Relaxed structures from a DFT study of these cases:
- a C vacancy with N in place of Si beside it near the interface of SiO2 on the polar faces of 4H-SiC
- a C vacancy near the interface of SiO2 on the polar faces of 4H-SiC

They can include metastable forms and reference structures, such as a clean host or a free molecule. Learned potentials proposed many of the starting structures, and made any amorphous part.

A periodic cell (C90H8NO63Si119, charge -2, net moment 1 μB), relaxed in r2SCAN:
281
Lattice="11.0972 0 0 -0.4268 11.089 0 -0.8096 0.6209 25.9901" pbc="T T T"
C 4.056 4.62 0.504
C 4.927 1.618 0.643
C 3.165 7.608 0.626
C 7.955 1.024 0.733
C 0.968 5.284 0.73
C 6.153 6.845 0.699
C 8.268 9.01 0.696
C 10.845 0.093 0.758
C 1.88 2.365 0.756
C 10.009 3.034 0.781
C 7.028 3.872 0.775
C 9.178 6.048 0.814
C 0.176 8.268 0.8
C 5.3 9.797 0.777
C 2.312 10.541 0.753
Si 3.619 2.881 1.24
Si 2.749 5.837 1.18
Si 5.734 5.112 1.303
Si 4.873 8.067 1.339
Si 1.888 8.799 1.347
Si 7.027 10.303 1.278
Si 1.454 0.643 1.38
Si 6.592 2.158 1.352
Si 0.6 3.562 1.389
Si 8.732 4.3 1.397
Si -0.232 6.565 1.443
Si 7.849 7.303 1.358
Si 9.977 9.48 1.38
Si 4.029 11.024 1.363
Si 9.626 1.347 1.497
C 2.747 5.827 3.124
C 6.589 2.132 3.231
C 3.615 2.882 3.158
C 5.724 5.093 3.195
C 7.871 7.298 3.233
C 4.873 8.051 3.214
C 1.898 8.785 3.227
C 7.029 10.293 3.188
C 4.029 11.016 3.234
C 1.462 0.649 3.251
C 9.596 1.369 3.325
C 0.61 3.592 3.258
C 8.729 4.336 3.263
C -0.229 6.55 3.291
C 9.993 9.501 3.254
Si 2.332 4.11 3.826
Si 4.446 6.32 3.839
Si 6.586 8.55 3.846
Si 6.165 0.411 3.868
Si 3.178 1.16 3.858
Si 0.206 1.877 3.925
Si 8.292 2.613 3.902
Si 5.306 3.369 3.852
Si 10.434 4.822 3.91
Si 7.433 5.573 3.871
Si 1.49 7.052 3.862
Si 9.576 7.785 3.9
Si 3.6 9.285 3.87
Si 0.613 10.008 3.886
Si 8.721 10.732 3.906
C 6.163 0.398 5.749
C 3.177 1.156 5.746
C 5.31 3.362 5.741
C 2.332 4.113 5.721
C 4.453 6.32 5.738
C 1.485 7.052 5.749
C 6.585 8.543 5.732
C 0.199 1.879 5.786
C 8.29 2.61 5.771
C 10.426 4.824 5.786
C 7.437 5.573 5.755
C 9.579 7.788 5.774
C 3.6 9.28 5.752
C 0.616 10.011 5.771
C 8.719 10.737 5.776
Si 1.478 0.653 6.413
Si 9.578 1.379 6.402
Si 6.578 2.116 6.403
Si 3.604 2.88 6.383
Si 0.636 3.607 6.4
Si 8.706 4.33 6.416
Si 5.731 5.083 6.397
Si 2.758 5.823 6.397
Si -0.226 6.555 6.392
Si 7.858 7.307 6.382
Si 4.881 8.049 6.387
Si 1.9 8.778 6.4
Si 10.004 9.516 6.415
Si 7.008 10.258 6.408
Si 4.028 11.009 6.39
C 9.583 1.381 8.247
C 3.597 2.888 8.248
C 7.857 7.313 8.246
C 1.481 0.655 8.285
C 6.577 2.088 8.268
C 0.646 3.609 8.267
C 8.699 4.32 8.298
C 5.735 5.081 8.278
C 2.757 5.825 8.284
C -0.225 6.557 8.258
C 4.882 8.052 8.272
C 1.898 8.775 8.28
C 10.006 9.522 8.287
C 7.005 10.258 8.272
C 4.015 10.994 8.264
Si 4.857 1.641 8.918
Si 10.04 3.081 8.877
Si 6.947 3.773 8.949
Si 4.036 4.588 8.941
Si 1.053 5.324 8.926
Si 9.143 6.081 8.852
Si 6.159 6.817 8.916
Si 3.187 7.55 8.929
Si 0.187 8.281 8.915
Si 8.286 9.036 8.924
Si 5.305 9.791 8.929
Si 2.324 10.506 8.921
Si -0.664 11.261 8.929
Si 7.889 0.888 8.976
Si 1.929 2.384 8.954
C 10.086 3.071 10.73
C 9.135 6.064 10.69
C 8.014 0.809 10.754
C 2.016 2.383 10.836
C 4.072 4.567 10.827
C 1.063 5.323 10.828
C 6.156 6.866 10.804
C 3.199 7.546 10.83
C 0.189 8.267 10.8
C 8.3 9.008 10.807
C 5.294 9.856 10.824
C 2.327 10.5 10.798
C -0.612 11.262 10.811
C 6.879 3.77 10.855
Si 8.702 4.275 11.13
Si 1.51 0.682 11.411
Si 9.57 1.389 11.419
Si 5.758 5.122 11.45
Si -0.267 6.525 11.405
Si 7.884 7.288 11.399
Si 1.901 8.783 11.423
Si 10.016 9.542 11.393
Si 7.043 10.332 11.406
Si 4.013 2.734 11.522
Si 0.675 3.579 11.457
Si 2.787 5.794 11.458
Si 4.895 8.112 11.467
Si 3.971 11.104 11.486
N 6.085 2.758 11.763
C 8.758 4.37 12.843
C 6.563 2.321 13.212
C 1.497 0.69 13.282
C 5.821 5.162 13.333
C -0.276 6.535 13.31
C 7.911 7.294 13.3
C 1.885 8.805 13.301
C 10.024 9.57 13.27
C 7.026 10.311 13.313
C 9.586 1.466 13.425
C 0.591 3.626 13.421
C 2.799 5.865 13.367
C 4.92 8.096 13.417
C 4.022 10.999 13.422
C 3.63 2.931 13.511
Si 6.186 0.525 13.825
Si 8.334 2.889 13.818
Si 7.648 5.467 13.822
Si 9.607 7.829 13.847
Si 10.214 4.788 13.864
Si 4.556 6.351 13.947
Si 1.432 7.075 13.89
Si 0.625 10.059 13.885
Si 8.729 10.804 13.911
Si 3.186 1.177 13.982
Si 0.226 1.879 13.987
Si 5.356 3.487 13.995
Si 2.285 4.184 14.03
Si 6.669 8.57 13.956
Si 3.565 9.25 14.03
C 8.716 4.406 15.155
H 1.274 7.146 15.339
O 6.144 0.696 15.463
O 9.552 7.964 15.487
O 0.671 10.213 15.545
O 2.965 1.025 15.623
O 5.535 3.702 15.648
O 4.745 6.236 15.598
O 7 8.598 15.604
O 8.747 10.552 15.556
O 0.424 1.665 15.666
O 2.029 4.485 15.668
O 3.32 8.969 15.663
Si 8.505 9.042 16.113
Si 1.528 0.553 16.215
H 8.688 4.434 16.242
Si 5.183 4.99 16.546
Si 6.225 0.846 17.049
H 10.398 1.759 17.075
Si 2.401 5.156 17.092
O 2.411 6.774 17.123
Si 3.061 8.264 17.104
O 7.457 1.845 17.342
O 3.888 4.634 17.462
O 4.898 1.528 17.714
O 6.27 5.377 17.685
O 8.795 9.011 17.688
O 6.028 10.454 17.707
O 1.636 0.434 17.83
O 4.518 8.2 17.8
O 10.033 1.592 17.959
O 2.079 9.119 18.079
O 1.489 4.605 18.323
Si 8.619 2.196 18.393
Si 5.581 9.138 18.548
O 8.723 3.816 18.561
O 8.954 6.533 18.717
Si 8.398 8.049 18.912
Si 1.482 10.353 18.934
O 6.787 8.148 18.982
Si 4.567 2.277 19.113
O 2.996 2.636 19.27
Si 5.878 5.108 19.267
O 5.49 3.547 19.418
Si 8.698 5.131 19.502
Si 1.88 3.733 19.638
O 0.082 10.048 19.682
O 8.182 1.471 19.782
H 4.834 5.993 19.774
O 4.917 9.661 19.916
O 0.524 3.033 20.196
O 7.225 5.294 20.158
O 2.528 10.703 20.152
O 4.975 1.233 20.274
O 9.028 8.648 20.267
Si 4.083 10.826 20.63
O 9.801 4.919 20.664
Si 10.091 9.724 20.826
O 2.434 4.676 20.873
Si 8.679 1.199 21.285
Si -0.517 3.641 21.292
O 9.272 11.024 21.34
O 9.522 2.517 21.733
O 1.051 6.718 21.755
O -0.254 9.029 22.086
O 7.359 0.964 22.218
Si 1.658 5.268 22.173
O 4.535 10.701 22.186
O 0.415 4.241 22.499
Si 0.182 7.643 22.764
Si 5.629 11.535 23.059
O 9.96 6.789 23.206
O 2.538 5.527 23.506
O 5.219 1.568 23.838
O 8.839 4.444 24.096
O 1.131 7.916 24.052
O 4.08 3.688 24.216
O 9.765 2.016 24.314
O 5.08 5.973 24.312
O 3.93 8.161 24.268
O 6.668 8.233 24.278
O 2.388 10.101 24.331
O 8.703 10.361 24.33
O 6.159 10.638 24.28
O -0.004 11.22 24.33
O 2.619 1.563 24.361
Si 9.589 5.864 24.476
Si 3.673 5.168 24.615
Si 4.066 2.194 24.756
Si 5.316 7.496 24.828
Si 2.437 8.547 24.774
Si 7.308 9.659 24.836
Si 1.496 11.301 24.907
Si 9.629 11.609 24.89
Si 8.799 3.107 25.048
O 7.446 2.124 25.32
O -0.093 5.659 25.284
O 8.539 6.743 25.352
H 0.988 3 25.651
H 6.252 4.483 25.672
H -0.655 8.839 25.696
H 4.46 10.428 25.675

A periodic cell (C90H8NO63Si119, charge -2, net moment 1 μB), relaxed in r2SCAN:
281
Lattice="11.0972 0 0 -0.4268 11.089 0 -0.8096 0.6209 25.9901" pbc="T T T"
C 4.046 4.644 0.498
C 4.918 1.64 0.637
C 3.156 7.637 0.626
C 7.941 1.05 0.733
C 1.867 2.39 0.748
C 0.956 5.309 0.725
C 6.143 6.873 0.698
C 8.259 9.036 0.702
C 10.832 0.119 0.759
C 9.992 3.06 0.777
C 7.014 3.9 0.773
C 9.165 6.075 0.812
C 0.165 8.298 0.8
C 5.288 9.824 0.779
C 2.3 10.57 0.751
Si 3.607 2.904 1.232
Si 2.74 5.863 1.173
Si 6.578 2.184 1.35
Si 5.721 5.14 1.3
Si 4.863 8.095 1.342
Si 1.878 8.828 1.345
Si 7.016 10.33 1.281
Si 1.44 0.671 1.378
Si 0.586 3.585 1.381
Si 8.717 4.326 1.393
Si -0.242 6.593 1.437
Si 7.836 7.33 1.36
Si 9.965 9.509 1.385
Si 4.017 11.05 1.363
Si 9.613 1.371 1.497
C 2.734 5.855 3.115
C 6.574 2.158 3.228
C 3.599 2.906 3.15
C 0.593 3.615 3.25
C 5.71 5.122 3.192
C 7.857 7.327 3.237
C 4.863 8.08 3.218
C 1.887 8.814 3.226
C 7.014 10.32 3.194
C 4.016 11.042 3.233
C 1.445 0.674 3.251
C 9.579 1.394 3.327
C 8.714 4.363 3.259
C -0.241 6.579 3.284
C 9.979 9.528 3.26
Si 5.291 3.394 3.841
Si 2.313 4.139 3.806
Si 4.432 6.35 3.833
Si 6.149 0.437 3.871
Si 3.163 1.182 3.851
Si 0.186 1.901 3.921
Si 8.276 2.638 3.899
Si 10.422 4.85 3.895
Si 7.42 5.6 3.865
Si 1.479 7.079 3.854
Si 9.564 7.81 3.897
Si 6.573 8.581 3.852
Si 3.589 9.313 3.873
Si 0.6 10.031 3.884
Si 8.704 10.759 3.909
C 3.156 1.176 5.739
C 5.292 3.387 5.727
C 2.309 4.144 5.693
C 4.442 6.348 5.735
C 1.475 7.077 5.744
C 6.573 8.574 5.748
C 6.144 0.424 5.756
C 0.174 1.899 5.791
C 8.27 2.635 5.772
C 10.416 4.854 5.768
C 7.425 5.599 5.752
C 9.566 7.81 5.773
C 3.588 9.308 5.758
C 0.6 10.029 5.77
C 8.7 10.76 5.787
Si 3.576 2.911 6.346
Si 1.459 0.67 6.403
Si 9.55 1.404 6.409
Si 6.552 2.145 6.396
Si 0.619 3.635 6.377
Si 8.705 4.359 6.397
Si 5.715 5.105 6.382
Si 2.747 5.845 6.384
Si -0.233 6.579 6.381
Si 7.846 7.332 6.38
Si 4.867 8.078 6.393
Si 1.89 8.8 6.399
Si 9.99 9.536 6.411
Si 6.987 10.295 6.425
Si 4.01 11.04 6.406
C 3.546 2.932 8.18
C 0.626 3.634 8.245
C 1.454 0.666 8.28
C 9.542 1.402 8.281
C 6.536 2.141 8.262
C 8.711 4.356 8.274
C 5.726 5.101 8.263
C 2.751 5.849 8.277
C -0.226 6.58 8.253
C 7.849 7.343 8.251
C 4.878 8.084 8.286
C 1.891 8.797 8.283
C 9.991 9.539 8.29
C 6.987 10.314 8.319
C 3.996 11.045 8.286
Si 9.145 6.114 8.845
Si 1.899 2.4 8.896
Si 10.035 3.112 8.862
Si 6.981 3.823 8.904
Si 4.024 4.59 8.909
Si 1.053 5.342 8.913
Si 6.152 6.828 8.908
Si 3.182 7.565 8.927
Si 0.184 8.3 8.912
Si 8.268 9.069 8.922
Si 2.315 10.528 8.929
Si -0.689 11.274 8.919
Si 7.818 0.972 8.976
Si 4.784 1.743 8.957
Si 5.27 9.833 8.952
C 10.11 3.095 10.72
C 9.166 6.118 10.692
C 1.951 2.349 10.786
C 7.045 3.698 10.783
C 4.09 4.476 10.802
C 1.083 5.322 10.82
C 6.169 6.809 10.798
C 3.207 7.53 10.832
C 0.185 8.28 10.801
C 8.263 9.084 10.813
C 2.292 10.484 10.81
C -0.689 11.268 10.808
C 7.816 1.083 10.923
C 5.258 9.886 10.858
Si 8.772 4.331 11.121
Si 3.805 2.495 11.31
Si 1.469 0.655 11.409
Si 5.795 5.002 11.386
Si 2.823 5.755 11.447
Si -0.238 6.54 11.406
Si 7.875 7.306 11.4
Si 1.904 8.766 11.431
Si 10.002 9.54 11.404
Si 9.593 1.449 11.468
N 6.835 2.22 11.528
Si 0.685 3.588 11.453
Si 4.899 8.088 11.477
Si 6.977 10.366 11.459
Si 3.902 11.119 11.599
C 8.798 4.343 12.842
C 6.704 2.187 13.179
C 1.506 0.659 13.281
C 5.853 5.07 13.259
C -0.251 6.52 13.312
C 7.923 7.268 13.299
C 1.899 8.769 13.312
C 10.033 9.549 13.275
C 7.04 10.276 13.343
C 9.622 1.448 13.439
C 0.617 3.602 13.411
C 2.824 5.822 13.353
C 4.941 8.038 13.426
C 3.64 2.878 13.491
C 4.03 10.93 13.501
Si 7.671 5.427 13.8
Si 6.199 0.456 13.886
Si 8.395 2.872 13.867
Si 5.389 3.378 13.87
Si 10.249 4.777 13.867
Si 4.589 6.267 13.909
Si 1.463 7.036 13.897
Si 9.624 7.803 13.852
Si 0.642 10.027 13.891
Si 8.751 10.78 13.928
Si 3.204 1.143 13.99
Si 0.261 1.859 13.998
Si 2.324 4.138 14.018
Si 6.682 8.524 13.972
Si 3.58 9.19 14.061
C 8.76 4.404 15.161
H 1.318 7.09 15.349
O 6.159 0.624 15.512
O 5.638 3.567 15.527
O 4.818 6.104 15.549
O 9.567 7.943 15.49
O 0.684 10.186 15.548
O 2.967 1.01 15.633
O 2.014 4.456 15.647
O 7.018 8.571 15.616
O 8.763 10.53 15.569
O 0.436 1.636 15.676
O 3.327 8.887 15.682
Si 8.523 9.017 16.125
Si 1.543 0.521 16.226
H 8.729 4.441 16.247
Si 5.245 4.825 16.46
Si 6.245 0.811 17.091
H 10.414 1.714 17.086
Si 2.46 5.068 17.072
O 2.509 6.684 17.142
Si 3.091 8.197 17.13
O 7.468 1.829 17.355
O 3.936 4.46 17.358
O 6.314 5.219 17.617
O 4.908 1.494 17.731
O 8.818 8.985 17.697
O 4.553 8.177 17.812
O 6.064 10.432 17.769
O 1.238 11.466 17.836
O 10.042 1.531 17.965
O 2.083 9.04 18.092
O 1.555 4.542 18.316
Si 8.641 2.167 18.4
O 8.777 3.786 18.55
Si 5.612 9.099 18.582
O 8.99 6.503 18.708
Si 8.428 8.014 18.919
Si 1.502 10.291 18.939
O 6.817 8.098 18.987
Si 4.575 2.226 19.139
Si 5.898 5.042 19.206
O 3.007 2.579 19.322
O 5.491 3.5 19.449
Si 8.721 5.101 19.49
H 4.849 5.959 19.64
Si 1.9 3.696 19.658
O 0.095 10.016 19.683
O 8.187 1.46 19.79
O 4.944 9.593 19.959
O 7.232 5.261 20.107
O 0.528 3.018 20.2
O 2.553 10.637 20.151
O 5 1.169 20.279
O 9.052 8.613 20.275
O 9.799 4.896 20.675
Si 4.102 10.767 20.651
Si -0.995 9.704 20.83
O 2.439 4.661 20.88
Si 8.682 1.179 21.293
Si -0.512 3.622 21.302
O 9.271 11.001 21.329
O 9.533 2.492 21.739
O 1.046 6.707 21.755
O -0.238 9.031 22.095
O 7.359 0.948 22.22
Si 1.658 5.26 22.176
O 4.542 10.667 22.209
O 0.42 4.228 22.504
Si 0.188 7.638 22.768
Si 5.623 11.536 23.067
O 9.954 6.799 23.201
O 2.536 5.528 23.505
O 5.199 1.58 23.811
O 8.822 4.466 24.09
O 1.137 7.914 24.053
O 4.099 3.71 24.218
O 9.742 2.038 24.317
O 5.073 6.004 24.306
O 3.923 8.194 24.268
O 6.66 8.263 24.275
O 2.363 10.123 24.324
O 8.695 10.383 24.331
O 6.153 10.67 24.309
O -0.017 11.255 24.327
O 2.61 1.59 24.356
Si 9.573 5.884 24.475
Si 3.674 5.186 24.615
Si 4.063 2.213 24.75
Si 5.308 7.526 24.828
Si 2.43 8.572 24.776
Si 7.303 9.682 24.846
Si 1.483 11.33 24.905
Si 9.617 11.635 24.893
Si 8.777 3.131 25.048
O 7.42 2.156 25.317
O -0.108 5.678 25.281
O 8.526 6.769 25.348
H 0.974 3.023 25.643
H 6.238 4.508 25.67
H -0.668 8.875 25.695
H 4.449 10.455 25.677

A periodic cell (C90H8NO63Si119, charge -2, net moment 1 μB), relaxed in r2SCAN:
281
Lattice="11.0972 0 0 -0.4268 11.089 0 -0.8096 0.6209 25.9901" pbc="T T T"
C 4.083 4.628 0.496
C 4.954 1.628 0.639
C 3.193 7.618 0.616
C 10.875 0.103 0.747
C 7.985 1.033 0.722
C 1.913 2.374 0.745
C 0.998 5.295 0.717
C 6.18 6.854 0.687
C 8.297 9.021 0.685
C 2.342 10.552 0.747
C 10.04 3.045 0.768
C 7.058 3.883 0.761
C 9.207 6.061 0.802
C 0.207 8.283 0.785
C 5.327 9.807 0.773
Si 3.65 2.891 1.237
Si 2.78 5.847 1.173
Si 6.621 2.169 1.341
Si 5.763 5.121 1.291
Si 7.877 7.314 1.346
Si 4.901 8.076 1.332
Si 1.919 8.811 1.339
Si 7.056 10.314 1.269
Si 1.485 0.654 1.373
Si 0.634 3.571 1.373
Si 8.762 4.312 1.382
Si -0.199 6.58 1.426
Si 10.007 9.492 1.369
Si 4.059 11.034 1.36
Si 9.658 1.357 1.484
C 2.785 5.837 3.119
C 1.498 0.66 3.244
C 6.624 2.145 3.219
C 3.652 2.892 3.154
C 0.652 3.6 3.239
C 8.767 4.352 3.245
C 5.759 5.103 3.184
C 7.903 7.312 3.221
C 4.906 8.06 3.209
C 1.934 8.798 3.219
C 10.027 9.513 3.243
C 7.061 10.305 3.179
C 4.064 11.028 3.231
C 9.633 1.379 3.31
C -0.189 6.569 3.271
Si 5.344 3.381 3.849
Si 2.372 4.119 3.821
Si 4.486 6.328 3.84
Si 6.618 8.563 3.837
Si 6.2 0.427 3.864
Si 3.214 1.171 3.857
Si 0.242 1.889 3.911
Si 8.331 2.626 3.879
Si 10.484 4.838 3.877
Si 7.466 5.587 3.854
Si 1.53 7.064 3.852
Si 9.61 7.796 3.885
Si 3.636 9.297 3.867
Si 0.648 10.019 3.877
Si 8.754 10.744 3.892
C 6.202 0.421 5.747
C 3.215 1.167 5.745
C 8.339 2.628 5.74
C 5.353 3.376 5.74
C 2.382 4.119 5.715
C 10.495 4.846 5.737
C 7.478 5.588 5.736
C 4.503 6.324 5.747
C 1.535 7.065 5.739
C 6.617 8.559 5.725
C 3.64 9.293 5.748
C 0.237 1.891 5.773
C 9.615 7.799 5.759
C 0.651 10.022 5.763
C 8.752 10.748 5.762
Si 8.779 4.357 6.345
Si 1.515 0.665 6.405
Si 9.614 1.393 6.373
Si 6.63 2.149 6.397
Si 3.653 2.884 6.397
Si 0.685 3.621 6.377
Si 5.787 5.084 6.416
Si 2.805 5.828 6.397
Si -0.177 6.57 6.366
Si 7.889 7.32 6.367
Si 4.915 8.059 6.39
Si 1.941 8.791 6.393
Si 10.037 9.526 6.398
Si 7.038 10.273 6.392
Si 4.068 11.025 6.396
C 9.617 1.389 8.229
C 0.7 3.615 8.246
C 8.828 4.37 8.177
C -0.171 6.582 8.232
C 7.878 7.329 8.232
C 1.508 0.666 8.282
C 6.652 2.15 8.257
C 3.654 2.881 8.263
C 5.808 5.071 8.32
C 2.808 5.824 8.287
C 4.913 8.057 8.281
C 1.932 8.791 8.275
C 10.028 9.533 8.273
C 7.03 10.273 8.269
C 4.055 11.015 8.263
Si 10.092 3.107 8.833
Si 9.197 6.117 8.801
Si 7.908 0.914 8.883
Si 1.974 2.392 8.948
Si 1.091 5.334 8.909
Si 6.181 6.812 8.937
Si 3.211 7.554 8.93
Si 0.218 8.301 8.897
Si 8.303 9.045 8.901
Si 5.311 9.8 8.934
Si 2.357 10.524 8.919
Si -0.64 11.268 8.904
Si 4.948 1.655 8.997
Si 7.167 3.839 8.979
Si 4.087 4.569 8.963
C 9.126 6.113 10.642
C 10.051 3.105 10.687
C 7.827 0.971 10.808
C 1.97 2.384 10.84
C 1.051 5.333 10.809
C 6.133 6.834 10.826
C 3.178 7.546 10.832
C 0.167 8.287 10.781
C 8.26 9.066 10.793
C 5.25 9.863 10.837
C 2.281 10.508 10.8
C -0.7 11.278 10.793
Si 8.561 4.315 10.923
C 4.054 4.529 10.853
N 6.757 1.983 10.953
Si 1.455 0.686 11.408
Si 9.559 1.455 11.436
Si 0.635 3.594 11.428
Si -0.289 6.539 11.361
Si 7.846 7.299 11.377
Si 1.875 8.786 11.42
Si 9.983 9.547 11.387
Si 6.966 10.314 11.443
Si 5.776 4.979 11.496
Si 2.781 5.784 11.46
Si 4.87 8.085 11.478
Si 3.918 11.142 11.497
Si 3.881 2.701 11.573
C 6.113 2.465 11.975
C 8.54 4.295 12.687
C 1.429 0.675 13.28
C -0.351 6.514 13.258
C 7.852 7.273 13.279
C 1.823 8.784 13.301
C 9.966 9.555 13.262
C 6.962 10.294 13.337
C 9.526 1.46 13.415
C 0.509 3.622 13.383
C 5.728 5.105 13.4
C 2.733 5.849 13.372
C 4.865 8.067 13.427
C 6.478 2.209 13.472
C 3.952 10.97 13.45
C 3.529 2.927 13.582
Si 10.097 4.76 13.709
Si 8.256 2.87 13.82
Si 7.555 5.432 13.768
Si 9.545 7.803 13.831
Si 1.358 7.049 13.875
Si 0.566 10.042 13.886
Si 8.676 10.785 13.916
Si 6.089 0.429 13.978
Si 3.114 1.156 14
Si 0.167 1.877 13.976
Si 4.482 6.322 13.967
Si 6.61 8.531 13.958
Si 3.501 9.221 14.042
Si 5.253 3.448 14.116
Si 2.192 4.185 14.053
C 8.697 4.404 15.033
H 1.183 7.12 15.323
O 9.5 7.941 15.474
O 0.596 10.201 15.546
O 6.024 0.412 15.609
O 2.896 0.995 15.64
O 4.652 6.233 15.63
O 6.946 8.562 15.602
O 8.694 10.522 15.56
O 0.362 1.661 15.655
O 5.455 3.693 15.749
O 1.92 4.498 15.688
O 3.256 8.932 15.672
H 8.754 4.459 16.117
Si 8.448 9.007 16.113
Si 1.455 0.539 16.222
Si 5.089 5.009 16.603
H 10.348 1.77 17.052
Si 2.301 5.159 17.115
Si 3.01 8.248 17.122
Si 6.17 0.747 17.154
O 2.312 6.778 17.152
O 7.392 1.786 17.337
O 3.788 4.651 17.504
O 6.178 5.396 17.739
O 8.7 8.961 17.694
O 1.563 0.43 17.837
O 4.835 1.459 17.761
O 4.473 8.17 17.815
O 9.979 1.588 17.932
O 6.019 10.414 17.903
O 2.059 9.136 18.097
O 1.403 4.58 18.346
Si 8.562 2.177 18.373
O 8.649 3.801 18.52
Si 5.509 9.069 18.649
O 8.89 6.501 18.724
Si 8.332 8.012 18.939
Si 1.431 10.357 18.944
Si 4.513 2.233 19.146
O 6.722 8.088 19.077
O 2.947 2.606 19.281
Si 5.822 5.073 19.318
O 5.442 3.506 19.422
Si 8.647 5.092 19.496
Si 1.833 3.705 19.649
O 0.023 10.027 19.661
O 8.151 1.469 19.776
H 4.783 5.936 19.871
O 4.778 9.56 19.996
O 0.493 2.988 20.223
O 7.187 5.236 20.185
O 2.45 10.716 20.184
O 4.93 1.187 20.303
O 8.995 8.617 20.276
O 9.768 4.877 20.639
Si 4.007 10.79 20.677
Si 10.054 9.703 20.822
O 2.403 4.649 20.875
Si 8.647 1.183 21.277
Si -0.55 3.619 21.303
O 9.234 11.005 21.328
O 9.484 2.497 21.745
O 1.056 6.715 21.748
O -0.26 9.028 22.073
O 7.325 0.939 22.198
Si 1.639 5.257 22.174
O 4.485 10.689 22.227
O 0.382 4.246 22.499
Si 0.195 7.649 22.754
Si 5.609 11.521 23.064
O 9.975 6.795 23.196
O 2.533 5.511 23.501
O 5.236 1.573 23.847
O 1.154 7.932 24.034
O 8.859 4.453 24.087
O 4.104 3.696 24.208
O 9.801 2.029 24.308
O 5.088 5.984 24.294
O 3.952 8.174 24.256
O 6.693 8.238 24.267
O 2.411 10.113 24.325
O 8.717 10.381 24.317
O 6.166 10.633 24.28
O 0.02 11.221 24.322
O 2.635 1.577 24.357
Si 9.612 5.871 24.467
Si 3.685 5.174 24.603
Si 4.082 2.206 24.756
Si 5.337 7.505 24.815
Si 2.46 8.558 24.763
Si 7.328 9.667 24.827
Si 1.518 11.311 24.901
Si 9.655 11.62 24.881
Si 8.828 3.115 25.039
O 7.478 2.128 25.308
O -0.066 5.671 25.271
O 8.566 6.756 25.341
H 1.029 3.005 25.64
H 6.278 4.493 25.657
H -0.619 8.86 25.68
H 4.484 10.437 25.672
